Relaxed point defects in LiInP2Se6 (P-31c)

Each is one defect in a periodic cell, named by the atoms that it adds and removes. Nearby atoms may have rearranged, and its site needn't be the most stable one. Unless it was free, the lattice is the bulk crystal's, which may come from another functional.

Se in place of one Li atom (In6Li5P12Se37, charge -3), relaxed in r2SCAN+rVV10:
60
Lattice="9.6317 5.5609 0 0 11.1217 0 0 0 13.4423" pbc="T T T"
Se 4.738 3.766 1.112
Se 0.698 1.789 1.272
Se 7.718 5.542 1.649
Se 4.521 7.511 1.566
Se 1.251 9.089 1.622
Se 7.724 12.96 1.606
Se 1.114 5.542 1.72
Se 4.171 11.176 1.684
Se 7.809 9.26 1.915
P 6.644 14.793 2.078
P 3.344 9.242 2.22
P 0.594 3.574 2.625
In 3.479 5.411 3.027
In 6.445 11.054 3.216
In 0.251 11.118 3.282
Li 6.651 7.451 3.406
Se 2.667 2.897 3.458
Li 0.081 7.29 3.533
P 6.538 14.742 4.334
P 3.295 9.124 4.461
P 9.625 9.324 4.829
Se 5.454 5.443 4.917
Se 2.356 7.205 4.98
Se 5.494 12.958 4.996
Se 8.615 14.831 5.029
Se 5.361 9.248 5.124
Se 2.199 10.891 5.135
Se 8.704 7.338 5.174
Se 8.409 11.056 5.301
Se 1.913 3.957 5.957
Se 0.949 5.42 7.928
Se 4.211 7.484 8.225
Se 7.44 9.215 8.296
Se 4.148 11.122 8.318
Se 1.017 1.786 8.418
Se 4.291 3.569 8.382
Se 7.334 5.596 8.372
Se 7.439 13.113 8.414
Se 0.9 9.294 8.5
P 6.297 7.434 8.907
P 3.126 1.805 8.986
P 9.554 12.968 9.079
In 2.938 5.54 9.765
Li 9.575 9.283 9.995
In 6.384 11.148 9.959
Li 3.08 9.241 10.098
Li 6.34 3.749 10.222
In 9.501 5.558 10.224
P 6.253 7.454 11.125
P 3.153 1.831 11.216
P 9.476 13.082 11.251
Se 5.131 5.676 11.691
Se 2 7.311 11.738
Se 5.275 9.297 11.745
Se 2.115 3.671 11.78
Se 8.336 7.473 11.818
Se 8.477 11.19 11.79
Se 5.266 12.906 11.779
Se 2.117 11.142 11.876
Se 8.491 14.877 12.073

Se in place of one Li atom (In6Li5P12Se37, charge +2, atomic moments summing to 0.7 μB), loosely relaxed in r2SCAN+rVV10:
60
Lattice="9.6317 5.5609 0 0 11.1217 0 0 0 13.4423" pbc="T T T"
Se 0.863 1.875 1.324
Se 7.255 5.486 1.537
Se 1.126 9.22 1.545
Se 1.058 5.533 1.636
Se 4.308 7.503 1.574
Se 7.484 12.986 1.629
Se 4.236 3.594 1.712
Se 7.508 9.268 1.66
Se 4.228 11.148 1.705
P 3.186 9.25 2.248
P 9.629 9.257 2.193
P 6.381 14.742 2.296
In 9.489 5.543 3.069
In 3.235 5.63 3.345
Li 0.022 7.4 3.392
Li 6.42 7.389 3.428
In 6.554 11.117 3.429
Se 3.152 12.832 3.515
P 0.043 3.612 4.441
P 3.273 9.254 4.479
P 6.471 14.852 4.539
Se 8.695 7.322 5.044
Se 2.03 11.071 5.027
Se 8.594 14.924 5.04
Se 2.174 3.663 5.121
Se 5.34 5.511 5.134
Se 2.173 7.485 5.137
Se 5.331 9.311 5.163
Se 8.707 10.982 5.172
Se 5.641 12.97 5.319
Se 1.095 1.876 8.35
Se 4.262 3.668 8.345
Se 1.054 5.6 8.327
Se 4.319 7.444 8.333
Se 4.236 11.162 8.332
Se 7.547 13.007 8.319
Se 7.461 5.601 8.351
Se 1.078 9.244 8.366
Se 7.485 9.226 8.36
P 3.195 1.855 8.967
P 0.01 7.418 8.952
P 6.409 7.414 8.97
Li 0.004 3.708 10.099
Li 6.414 3.713 10.088
In 3.207 5.568 10.054
In 9.619 5.56 10.088
Li 3.206 9.26 10.099
In 6.413 11.125 10.059
P 3.212 1.867 11.203
P 0.003 7.413 11.191
P 6.394 7.422 11.207
Se 2.174 3.682 11.832
Se 5.347 5.584 11.793
Se 2.1 7.39 11.81
Se 8.492 7.395 11.833
Se 5.354 9.242 11.836
Se 8.58 11.145 11.789
Se 2.159 11.162 11.819
Se 5.314 12.961 11.817
Se 8.581 14.778 11.84

Se in place of one Li atom (In6Li5P12Se37, charge -2, atomic moments summing to 0.6 μB), loosely relaxed in r2SCAN+rVV10:
60
Lattice="9.6317 5.5609 0 0 11.1217 0 0 0 13.4423" pbc="T T T"
Se 4.692 3.727 1.146
Se 0.809 1.797 1.284
Se 4.5 7.527 1.548
Se 7.678 5.529 1.616
Se 1.244 9.122 1.612
Se 7.704 12.955 1.61
Se 1.089 5.542 1.719
Se 4.195 11.182 1.684
Se 7.782 9.256 1.858
P 6.625 14.786 2.089
P 3.332 9.259 2.228
P 0.452 3.59 2.595
In 3.464 5.438 2.991
In 6.439 11.056 3.242
In 0.228 11.135 3.266
Li 6.614 7.441 3.395
Se 2.641 2.921 3.54
Li 0.075 7.317 3.534
P 6.521 14.759 4.344
P 3.268 9.138 4.468
P 9.534 9.335 4.813
Se 5.414 5.456 4.904
Se 2.331 7.212 4.986
Se 5.497 12.978 5.029
Se 8.599 14.86 5.029
Se 5.339 9.241 5.126
Se 2.174 10.904 5.143
Se 8.652 7.339 5.162
Se 8.36 11.08 5.318
Se 1.836 3.974 5.823
Se 0.921 5.596 8.261
Se 4.239 7.431 8.262
Se 7.433 9.207 8.299
Se 4.167 11.144 8.281
Se 1.023 1.833 8.381
Se 4.235 3.626 8.366
Se 7.367 5.58 8.351
Se 0.963 9.255 8.403
Se 7.457 13.057 8.365
P 6.328 7.41 8.919
P 3.132 1.818 8.963
P 9.548 13.001 9.016
In 3.084 5.558 9.971
In 6.36 11.101 9.982
In 9.543 5.57 10.145
Li 3.125 9.24 10.073
Li 9.561 9.263 10.07
Li 6.347 3.722 10.16
P 6.313 7.433 11.139
P 3.168 12.94 11.195
P 9.541 12.993 11.23
Se 2.131 3.645 11.811
Se 5.252 5.625 11.76
Se 2.028 7.364 11.805
Se 8.392 7.44 11.823
Se 5.29 9.254 11.765
Se 2.135 11.115 11.829
Se 8.507 11.141 11.785
Se 5.281 12.908 11.76
Se 8.519 14.805 11.924

Se in place of one In atom (In5Li6P12Se37, charge +1), relaxed in r2SCAN+rVV10:
60
Lattice="9.6317 5.5609 0 0 11.1217 0 0 0 13.4423" pbc="T T T"
Se 4.352 3.75 1.584
Se 1.055 5.478 1.599
Se 7.51 5.533 1.648
Se 4.198 7.462 1.572
Se 7.529 9.258 1.623
Se 4.243 11.103 1.622
Se 7.476 12.999 1.589
Se 1.084 1.855 1.676
Se 1.067 9.29 1.651
P 3.204 9.281 2.244
P 6.44 14.808 2.23
P 9.614 9.25 2.266
Li 9.627 12.944 3.342
Li 3.241 1.874 3.377
In 3.204 5.563 3.359
Li 6.392 7.431 3.375
Se 0.005 11.122 3.352
In 6.418 11.125 3.352
P 0.029 3.703 4.488
P 6.423 3.733 4.452
P 3.193 9.272 4.465
Se 8.563 14.83 5.037
Se 2.118 3.715 5.123
Se 5.368 5.528 5.1
Se 8.612 7.409 5.079
Se 2.141 7.46 5.088
Se 5.266 9.319 5.143
Se 8.556 11.033 5.136
Se 2.116 11.122 5.051
Se 5.412 13.025 5.11
Se 1.108 1.875 8.336
Se 1.056 5.603 8.343
Se 7.47 5.594 8.332
Se 4.319 7.423 8.341
Se 7.479 9.218 8.34
Se 4.248 11.171 8.319
Se 7.541 13.003 8.318
Se 4.265 3.679 8.369
Se 1.065 9.234 8.356
P 3.202 1.856 8.966
P 0.001 7.415 8.96
P 6.416 7.402 8.963
Li 6.419 3.706 10.086
In 3.205 5.56 10.101
In 9.627 5.561 10.075
Li 3.212 9.267 10.08
Li 9.63 9.267 10.082
In 6.414 11.121 10.055
P 6.426 7.421 11.197
P 3.209 12.971 11.2
P 9.621 12.98 11.195
Se 5.387 5.592 11.821
Se 2.085 7.41 11.83
Se 8.524 7.407 11.819
Se 5.369 9.228 11.824
Se 2.165 11.138 11.801
Se 8.576 11.147 11.792
Se 5.31 12.955 11.813
Se 8.571 14.786 11.833
Se 2.15 3.648 11.852

Se in place of one In atom (In5Li6P12Se37, charge -1), loosely relaxed in r2SCAN+rVV10:
60
Lattice="9.6317 5.5609 0 0 11.1217 0 0 0 13.4423" pbc="T T T"
Se 1.175 2.306 1.212
Se 4.414 3.797 1.582
Se 4.326 7.446 1.602
Se 7.522 9.349 1.592
Se 4.26 11.072 1.589
Se 1.146 9.224 1.653
Se 7.502 13.053 1.716
Se 7.637 5.516 1.773
Se 0.91 5.845 1.819
P 0.026 3.834 2.117
P 3.26 9.241 2.23
P 6.47 3.741 2.376
Li 3.068 1.874 3.113
In 3.18 5.565 3.324
Li 6.49 7.363 3.377
Se 0.168 11.033 3.365
In 6.415 11.142 3.392
Li 9.527 13.13 3.597
P 9.627 9.202 4.359
P 3.245 9.247 4.464
P 6.32 14.749 4.616
Se 5.04 12.965 4.918
Se 2.082 3.66 5.008
Se 8.687 7.291 4.97
Se 2.229 11.113 5.026
Se 5.267 5.49 5.137
Se 2.153 7.479 5.123
Se 5.328 9.221 5.107
Se 8.545 10.943 5.156
Se 8.226 14.55 5.505
Se 1.122 1.862 8.323
Se 4.296 3.627 8.289
Se 1.033 5.592 8.305
Se 7.469 5.603 8.321
Se 4.329 7.451 8.318
Se 1.015 9.215 8.341
Se 7.487 9.219 8.37
Se 4.262 11.122 8.371
Se 7.492 12.908 8.412
P 3.223 12.952 8.944
P 6.422 7.409 8.966
P 9.609 12.943 8.975
In 3.245 5.555 9.986
Li 0.008 3.704 10.087
In 9.623 5.561 10.076
Li 3.194 9.274 10.084
Li 6.427 14.819 10.072
In 6.44 11.09 10.156
P 3.224 1.885 11.176
P 0.022 7.408 11.209
P 6.422 7.41 11.196
Se 2.208 3.738 11.745
Se 5.386 5.58 11.786
Se 2.129 7.412 11.776
Se 8.515 7.396 11.834
Se 5.357 9.209 11.847
Se 2.159 11.192 11.813
Se 5.308 12.982 11.836
Se 8.592 14.776 11.838
Se 8.633 11.141 11.864

Se in place of one In atom (In5Li6P12Se37, charge -3), loosely relaxed in r2SCAN+rVV10:
60
Lattice="9.6317 5.5609 0 0 11.1217 0 0 0 13.4423" pbc="T T T"
Se 1.003 2.361 1.078
Se 4.151 3.657 1.622
Se 7.388 5.457 1.565
Se 7.447 9.396 1.619
Se 7.307 13.019 1.615
Se 4.242 7.538 1.697
Se 4.157 11.123 1.732
Se 0.882 5.886 1.753
Se 1.057 9.435 1.842
P 9.591 9.456 2.079
P 6.29 3.75 2.216
P 3.152 9.313 2.418
Li 2.712 1.72 3.26
In 3.166 5.569 3.29
Li 6.514 7.26 3.301
In 6.333 11.168 3.435
Li 9.484 13.176 3.441
Se 0.425 0.302 3.517
P 9.594 9.315 4.354
P 6.309 14.736 4.464
P 3.296 9.208 4.694
Se 2.049 3.706 4.995
Se 8.682 7.432 4.985
Se 5.02 12.989 4.964
Se 5.293 5.466 5.068
Se 2.161 7.389 5.148
Se 5.459 9.075 5.068
Se 8.561 11.117 5.081
Se 8.287 14.646 5.225
Se 2.468 10.898 5.713
Se 1.178 1.86 8.324
Se 4.357 3.602 8.266
Se 7.512 5.533 8.297
Se 1.059 5.584 8.322
Se 4.388 7.408 8.29
Se 1.137 9.194 8.342
Se 7.559 9.154 8.325
Se 4.328 11.099 8.328
Se 7.585 12.987 8.375
P 6.486 7.368 8.931
P 3.292 12.932 8.928
P 0.03 7.394 8.981
In 3.29 5.534 10.016
Li 3.274 9.243 10.045
In 0.043 11.085 10.041
Li 9.628 9.256 10.051
Li 6.502 14.776 10.066
In 6.442 11.117 10.163
P 3.262 1.892 11.171
P 6.44 7.338 11.165
P 0.082 7.381 11.209
Se 2.133 3.701 11.687
Se 5.458 5.456 11.734
Se 2.196 7.445 11.783
Se 8.534 7.368 11.796
Se 2.218 11.175 11.783
Se 8.655 14.753 11.841
Se 5.35 9.079 11.852
Se 8.708 11.122 11.856
Se 5.287 13.074 11.927

Se in place of one In atom (In5Li6P12Se37, charge -2, atomic moments summing to 0.7 μB), loosely relaxed in r2SCAN+rVV10:
60
Lattice="9.6317 5.5609 0 0 11.1217 0 0 0 13.4423" pbc="T T T"
Se 0.97 2.317 1.106
Se 4.202 3.679 1.603
Se 7.416 5.473 1.576
Se 7.441 9.402 1.623
Se 7.342 13.022 1.626
Se 0.891 5.864 1.735
Se 4.243 7.533 1.657
Se 4.159 11.128 1.719
Se 1.058 9.429 1.852
P 9.582 9.45 2.082
P 6.329 3.751 2.228
P 3.167 9.306 2.389
Li 2.739 1.742 3.235
In 3.176 5.566 3.275
Li 6.505 7.272 3.294
In 6.335 11.179 3.434
Li 9.491 13.164 3.452
Se 0.422 0.295 3.57
P 9.608 9.326 4.354
P 6.315 14.743 4.479
P 3.305 9.183 4.653
Se 2.062 3.699 4.985
Se 8.677 7.446 4.997
Se 5.021 12.996 4.961
Se 5.295 5.476 5.065
Se 2.168 7.376 5.133
Se 5.458 9.081 5.062
Se 8.565 11.114 5.089
Se 8.283 14.627 5.27
Se 2.454 10.892 5.62
Se 1.197 1.827 8.311
Se 4.352 3.615 8.276
Se 1.055 5.569 8.318
Se 7.51 5.579 8.283
Se 4.369 7.416 8.287
Se 1.068 9.19 8.314
Se 7.53 9.212 8.366
Se 4.371 11.108 8.398
Se 7.544 12.932 8.388
P 6.464 7.389 8.935
P 3.298 12.937 8.944
P 0.016 7.375 8.974
In 3.277 5.529 9.994
Li 3.236 9.237 10.05
In 0.029 11.089 10.049
Li 0.036 3.672 10.068
Li 6.48 14.808 10.07
In 6.477 11.107 10.165
P 0.049 7.385 11.205
P 6.454 7.368 11.166
P 3.262 12.984 11.177
Se 2.203 3.695 11.732
Se 5.405 5.543 11.764
Se 2.154 7.391 11.784
Se 8.543 7.375 11.808
Se 5.388 9.163 11.821
Se 8.663 11.104 11.85
Se 2.193 11.163 11.792
Se 8.632 14.755 11.844
Se 5.328 12.982 11.879

Se in place of one P atom (In6Li6P11Se37, charge -1), relaxed in r2SCAN+rVV10:
60
Lattice="9.6317 5.5609 0 0 11.1217 0 0 0 13.4423" pbc="T T T"
Se 1.209 1.725 1.616
Se 7.562 12.981 1.595
Se 4.365 3.694 1.668
Se 7.415 5.538 1.682
Se 1.488 5.81 1.661
Se 4.312 7.56 1.697
Se 7.053 8.958 1.721
Se 1.078 9.251 1.725
Se 4.084 11.187 1.713
Se 9.56 9.306 1.767
P 6.462 14.77 2.238
P 3.174 9.298 2.356
In 6.39 11.029 3.211
In 0.011 0.04 3.341
Li 0.133 7.371 3.339
Li 3.178 1.882 3.44
In 3.267 5.595 3.463
Li 6.347 7.374 3.557
P 9.615 9.305 4.236
P 6.468 14.767 4.474
P 3.192 9.309 4.6
Se 8.575 11.094 4.916
Se 2.026 3.691 5.02
Se 8.583 7.514 4.989
Se 5.424 12.936 5.06
Se 8.544 14.839 5.126
Se 5.377 5.44 5.16
Se 2.188 7.475 5.234
Se 5.279 9.336 5.213
Se 2.104 11.099 5.208
Se 1.102 1.882 8.349
Se 1.035 5.6 8.333
Se 7.492 5.611 8.33
Se 4.338 7.405 8.316
Se 1.025 9.242 8.348
Se 4.267 11.183 8.316
Se 7.525 12.973 8.33
Se 4.243 3.682 8.35
Se 7.487 9.234 8.357
P 3.2 1.854 8.966
P 6.426 7.411 8.964
P 9.617 12.973 8.964
Li 3.207 9.271 10.006
Li 0.002 3.709 10.097
Li 6.415 3.711 10.07
In 3.194 5.566 10.089
In 9.626 5.569 10.096
In 6.412 11.116 10.086
P 3.21 1.855 11.199
P 0 7.423 11.199
P 6.413 7.427 11.198
Se 5.371 5.594 11.808
Se 2.103 7.45 11.789
Se 8.507 7.422 11.841
Se 5.322 9.223 11.796
Se 2.186 11.124 11.774
Se 8.602 11.143 11.818
Se 5.308 12.968 11.825
Se 8.567 14.784 11.837
Se 2.154 3.656 11.855

Se in place of one P atom (In6Li6P11Se37, charge -3), relaxed in r2SCAN+rVV10:
60
Lattice="9.6317 5.5609 0 0 11.1217 0 0 0 13.4423" pbc="T T T"
Se 9.422 9.3 1.126
Se 1.099 1.754 1.463
Se 1.452 5.778 1.512
Se 6.963 8.945 1.51
Se 4.325 3.661 1.623
Se 7.384 5.515 1.643
Se 7.551 12.972 1.563
Se 4.278 7.534 1.797
Se 1.047 9.272 1.815
Se 4.085 11.201 1.781
P 6.421 14.748 2.203
P 3.163 9.308 2.386
In 6.52 10.937 3.211
In 9.587 5.739 3.34
Li 0.089 7.258 3.323
Li 3.097 1.949 3.485
In 3.09 5.483 3.456
Li 6.448 7.396 3.551
P 0.06 3.669 4.167
P 6.439 14.75 4.438
P 3.182 9.297 4.62
Se 8.575 11.026 4.975
Se 5.398 12.919 4.998
Se 5.362 5.444 5.059
Se 8.603 7.468 5.141
Se 8.521 14.801 5.051
Se 2.063 3.727 5.238
Se 2.147 7.473 5.24
Se 5.282 9.29 5.211
Se 2.106 11.098 5.216
Se 1.168 1.884 8.326
Se 4.3 3.712 8.337
Se 1.07 5.631 8.343
Se 7.497 5.631 8.265
Se 4.335 7.394 8.276
Se 0.995 9.288 8.298
Se 7.485 9.254 8.347
Se 4.343 11.211 8.308
Se 7.543 12.955 8.326
P 0.003 7.448 8.945
P 6.428 7.411 8.908
P 3.261 13.002 8.945
Li 3.212 9.303 9.871
Li 0.045 3.717 10.032
Li 6.462 14.848 9.994
In 0.004 0.059 10.127
In 3.214 5.574 10.104
In 6.473 11.113 10.15
P 6.433 7.43 11.148
P 3.27 12.981 11.179
P 9.626 13.003 11.176
Se 2.098 7.526 11.749
Se 5.257 9.189 11.72
Se 2.299 11.103 11.737
Se 2.176 3.64 11.844
Se 5.42 5.585 11.768
Se 8.511 7.505 11.849
Se 8.699 11.083 11.822
Se 5.367 13.009 11.828
Se 8.547 14.79 11.808

Se in place of one P atom (In6Li6P11Se37, charge -2, atomic moments summing to 0.6 μB), relaxed in r2SCAN+rVV10:
60
Lattice="9.6317 5.5609 0 0 11.1217 0 0 0 13.4423" pbc="T T T"
Se 9.528 9.284 1.24
Se 1.178 1.704 1.528
Se 1.384 5.808 1.531
Se 4.328 3.672 1.62
Se 7.075 8.981 1.589
Se 7.547 13.002 1.553
Se 7.379 5.548 1.663
Se 4.303 7.531 1.776
Se 1.071 9.254 1.783
Se 4.119 11.17 1.763
P 6.425 14.774 2.209
P 3.174 9.295 2.385
In 6.493 11 3.23
Li 0.073 7.313 3.349
In 3.132 5.511 3.418
In 9.595 5.68 3.354
Li 3.133 1.909 3.481
Li 6.42 7.395 3.567
P 0.01 3.673 4.181
P 6.429 14.767 4.443
P 3.192 9.302 4.619
Se 8.571 11.039 4.963
Se 5.399 12.93 5.018
Se 2.049 3.727 5.135
Se 5.343 5.442 5.097
Se 8.599 7.454 5.113
Se 8.512 14.805 5.072
Se 2.172 7.462 5.22
Se 5.288 9.317 5.214
Se 2.098 11.093 5.22
Se 1.129 1.872 8.322
Se 4.265 3.701 8.324
Se 1.066 5.625 8.315
Se 7.523 5.626 8.306
Se 4.349 7.384 8.276
Se 7.488 9.249 8.332
Se 1.014 9.265 8.297
Se 4.315 11.208 8.291
Se 7.536 12.962 8.308
P 3.228 1.87 8.938
P 6.435 7.416 8.926
P 9.628 12.992 8.935
Li 3.227 9.289 9.899
Li 0.027 3.727 10.03
Li 6.444 3.723 10.007
In 0.019 0.021 10.095
In 3.211 5.571 10.087
In 6.439 11.12 10.097
P 6.417 7.429 11.161
P 0.017 7.452 11.168
P 3.236 12.976 11.171
Se 2.12 7.503 11.749
Se 2.246 11.101 11.732
Se 2.158 3.646 11.822
Se 5.401 5.583 11.775
Se 8.509 7.447 11.807
Se 5.294 9.21 11.753
Se 8.651 11.15 11.788
Se 5.328 12.986 11.815
Se 8.565 14.8 11.815

Li in place of one In atom (In13Li15P28Se84, charge -2), relaxed in r2SCAN+rVV10:
140
Lattice="6.4211 0 -13.4423 3.2106 16.6826 0 16.0528 5.5609 0" pbc="T T T"
Se 7.449 1.892 -11.83
Se 10.722 3.684 -11.814
Se 13.875 5.533 -11.794
Se 20.334 5.509 -11.828
Se 7.451 5.566 -11.797
Se 10.693 7.469 -11.798
Se 17.137 7.454 -11.811
Se 7.527 9.276 -11.8
Se 13.956 9.255 -11.798
Se 20.384 9.269 -11.817
Se 10.666 11.119 -11.811
Se 17.107 11.089 -11.796
Se 13.926 13.014 -11.803
Se 20.325 13.021 -11.828
Se 17.161 14.816 -11.83
Se 10.744 14.86 -11.827
Se 13.88 16.641 -11.815
Se 20.3 16.656 -11.828
Se 17.096 18.573 -11.8
Se 23.517 18.587 -11.818
Se 20.352 20.36 -11.803
P 6.455 3.683 -11.201
P 12.822 3.707 -11.192
P 9.635 9.29 -11.193
P 16.065 9.259 -11.192
P 12.795 14.817 -11.201
P 19.262 14.831 -11.215
P 22.482 20.438 -11.202
Li 9.514 1.788 -10.077
In 9.591 5.55 -10.089
In 16.089 5.532 -10.087
Li 19.382 7.346 -10.08
Li 6.424 7.416 -10.082
Li 12.843 7.417 -10.068
In 19.311 11.093 -10.071
In 12.853 11.169 -10.087
Li 16.05 12.974 -10.086
Li 9.634 13.115 -10.087
Li 9.633 16.686 -10.084
In 16.005 16.66 -10.075
In 22.478 16.736 -10.072
Li 19.261 18.54 -10.088
P 6.388 3.681 -8.962
P 12.82 3.701 -8.958
P 9.631 9.298 -8.959
P 16.072 9.258 -8.958
P 19.261 14.832 -8.98
P 12.83 14.874 -8.962
P 22.514 20.381 -8.963
Se 8.512 3.713 -8.351
Se 5.396 5.562 -8.356
Se 15.004 7.44 -8.358
Se 11.74 9.28 -8.357
Se 11.797 13.019 -8.352
Se 18.206 13.012 -8.369
Se 14.96 14.793 -8.366
Se 21.366 14.825 -8.367
Se 18.215 16.653 -8.362
Se 21.379 18.577 -8.369
Se 5.407 1.879 -8.34
Se 11.783 5.532 -8.348
Se 18.217 5.518 -8.345
Se 8.577 7.48 -8.342
Se 18.176 9.221 -8.348
Se 8.612 11.133 -8.342
Se 15.031 11.079 -8.335
Se 8.512 14.86 -8.339
Se 11.772 16.626 -8.33
Se 14.954 18.577 -8.349
Se 18.133 20.37 -8.341
Se 7.534 1.863 -5.108
Se 4.269 3.674 -5.099
Se 10.692 3.669 -5.09
Se 7.463 5.593 -5.104
Se 13.887 5.59 -5.099
Se 4.319 7.422 -5.09
Se 10.74 7.425 -5.098
Se 17.158 7.421 -5.087
Se 7.475 9.233 -5.092
Se 13.902 9.228 -5.092
Se 10.672 11.149 -5.102
Se 17.095 11.151 -5.104
Se 7.526 12.982 -5.095
Se 13.951 12.985 -5.098
Se 10.689 14.788 -5.105
Se 17.111 14.791 -5.095
Se 7.458 16.714 -5.112
Se 13.888 16.708 -5.103
Se 20.303 16.711 -5.103
Se 17.16 18.546 -5.094
Se 20.318 20.354 -5.094
P 3.213 1.855 -4.48
P 6.422 7.414 -4.474
P 12.843 7.411 -4.478
P 9.631 12.974 -4.48
P 16.055 12.973 -4.479
P 12.844 18.531 -4.48
P 19.264 18.534 -4.478
Li 6.42 3.705 -3.367
In 3.21 5.549 -3.36
In 9.633 5.563 -3.36
Li 9.628 9.27 -3.361
Li 16.053 9.264 -3.355
In 6.418 11.128 -3.358
In 12.841 11.122 -3.362
Li 6.419 14.834 -3.36
Li 12.838 14.83 -3.364
Li 19.262 14.829 -3.359
In 9.626 16.682 -3.377
In 16.046 16.686 -3.361
Li 16.054 20.39 -3.355
In 16.053 5.56 -3.347
P 3.211 1.854 -2.242
P 6.423 7.414 -2.239
P 12.843 7.41 -2.242
P 9.632 12.973 -2.244
P 16.057 12.972 -2.244
P 12.843 18.534 -2.244
P 19.265 18.536 -2.242
Se 5.317 1.859 -1.632
Se 2.154 3.67 -1.619
Se 8.57 3.664 -1.628
Se 5.381 5.591 -1.619
Se 11.794 5.588 -1.625
Se 8.526 7.425 -1.619
Se 14.943 7.421 -1.613
Se 5.364 9.228 -1.618
Se 11.783 9.227 -1.627
Se 8.59 11.149 -1.623
Se 15.012 11.149 -1.624
Se 5.316 12.981 -1.621
Se 11.737 12.982 -1.626
Se 18.159 12.982 -1.625
Se 8.576 14.789 -1.625
Se 14.998 14.787 -1.623
Se 5.382 16.713 -1.617
Se 11.792 16.713 -1.631
Se 18.218 16.711 -1.629
Se 14.944 18.544 -1.617
Se 18.205 20.347 -1.614

One Li vacancy (In14Li13P28Se84, charge -1), relaxed in r2SCAN+rVV10:
139
Lattice="6.4211 0 -13.4423 3.2106 16.6826 0 16.0528 5.5609 0" pbc="T T T"
Se 7.497 1.93 -11.842
Se 10.767 3.675 -11.848
Se 7.464 5.535 -11.808
Se 13.909 5.544 -11.813
Se 20.354 5.534 -11.808
Se 10.672 7.422 -11.813
Se 17.124 7.462 -11.813
Se 7.524 9.252 -11.822
Se 13.953 9.252 -11.812
Se 20.358 9.271 -11.813
Se 10.667 11.078 -11.82
Se 17.092 11.102 -11.811
Se 13.905 12.998 -11.811
Se 20.316 13.038 -11.822
Se 10.745 14.823 -11.806
Se 17.143 14.863 -11.81
Se 13.856 16.648 -11.842
Se 20.305 16.667 -11.82
Se 17.114 18.581 -11.808
Se 23.551 18.58 -11.821
Se 20.397 20.384 -11.821
P 6.421 3.703 -11.204
P 12.84 3.72 -11.205
P 9.632 9.245 -11.206
P 16.057 9.272 -11.195
P 12.855 14.833 -11.202
P 19.245 14.848 -11.203
P 22.502 20.405 -11.202
In 9.638 5.447 -10.086
In 16.063 5.555 -10.081
Li 6.426 7.409 -10.082
Li 12.84 7.399 -10.089
Li 19.288 7.417 -10.087
In 12.841 11.126 -10.083
In 19.277 11.131 -10.082
Li 9.646 12.983 -10.079
Li 16.049 12.995 -10.086
In 9.742 16.744 -10.079
In 15.958 16.745 -10.082
In 22.481 16.686 -10.092
Li 19.261 18.543 -10.082
P 6.433 3.721 -8.961
P 12.85 3.704 -8.962
P 9.631 9.245 -8.971
P 16.057 9.273 -8.96
P 12.836 14.836 -8.96
P 19.246 14.851 -8.969
P 22.503 20.404 -8.968
Se 5.367 1.9 -8.359
Se 11.807 5.534 -8.354
Se 8.59 7.421 -8.367
Se 11.738 9.246 -8.356
Se 8.597 11.078 -8.353
Se 11.787 12.999 -8.351
Se 18.198 13.025 -8.355
Se 14.947 14.823 -8.358
Se 21.356 14.831 -8.359
Se 8.55 14.851 -8.362
Se 18.193 16.663 -8.355
Se 21.433 18.586 -8.361
Se 18.178 20.389 -8.351
Se 8.508 3.678 -8.323
Se 5.374 5.548 -8.345
Se 18.239 5.541 -8.346
Se 15 7.456 -8.345
Se 18.16 9.262 -8.345
Se 15.016 11.095 -8.337
Se 11.837 16.648 -8.31
Se 14.985 18.612 -8.325
Se 7.529 1.861 -5.094
Se 4.271 3.67 -5.095
Se 10.69 3.67 -5.095
Se 7.46 5.59 -5.108
Se 13.886 5.591 -5.102
Se 4.317 7.423 -5.093
Se 10.74 7.423 -5.099
Se 17.162 7.423 -5.095
Se 7.477 9.23 -5.099
Se 13.901 9.231 -5.094
Se 10.674 11.148 -5.103
Se 17.098 11.151 -5.1
Se 7.529 12.984 -5.095
Se 13.951 12.984 -5.096
Se 10.689 14.789 -5.099
Se 17.112 14.791 -5.096
Se 7.464 16.711 -5.102
Se 13.885 16.711 -5.103
Se 20.306 16.713 -5.103
Se 17.164 18.548 -5.101
Se 20.323 20.354 -5.093
P 3.213 1.852 -4.479
P 6.422 7.412 -4.48
P 12.843 7.413 -4.479
P 9.634 12.972 -4.479
P 16.055 12.973 -4.478
P 12.844 18.534 -4.479
P 19.265 18.536 -4.479
Li 6.421 3.708 -3.36
In 3.213 5.56 -3.357
In 9.629 5.56 -3.365
In 16.052 5.564 -3.358
Li 9.629 9.268 -3.365
Li 16.052 9.268 -3.358
In 6.419 11.121 -3.363
In 12.84 11.123 -3.361
Li 6.421 14.83 -3.358
Li 12.84 14.83 -3.363
Li 19.263 14.83 -3.36
In 9.63 16.679 -3.361
In 16.052 16.686 -3.367
Li 16.052 20.39 -3.362
P 3.214 1.852 -2.243
P 6.424 7.413 -2.245
P 12.843 7.414 -2.244
P 9.634 12.972 -2.245
P 16.055 12.976 -2.243
P 12.845 18.534 -2.244
P 19.266 18.536 -2.243
Se 5.317 1.859 -1.625
Se 2.155 3.669 -1.624
Se 8.575 3.667 -1.624
Se 5.383 5.591 -1.619
Se 11.798 5.591 -1.627
Se 8.529 7.423 -1.63
Se 14.944 7.424 -1.62
Se 5.366 9.229 -1.624
Se 11.782 9.229 -1.627
Se 8.59 11.148 -1.627
Se 15.011 11.152 -1.623
Se 5.315 12.982 -1.622
Se 11.737 12.983 -1.625
Se 18.158 12.985 -1.623
Se 8.576 14.786 -1.621
Se 14.997 14.792 -1.626
Se 5.379 16.712 -1.625
Se 11.801 16.711 -1.625
Se 18.219 16.713 -1.628
Se 14.949 18.543 -1.626
Se 18.205 20.35 -1.624
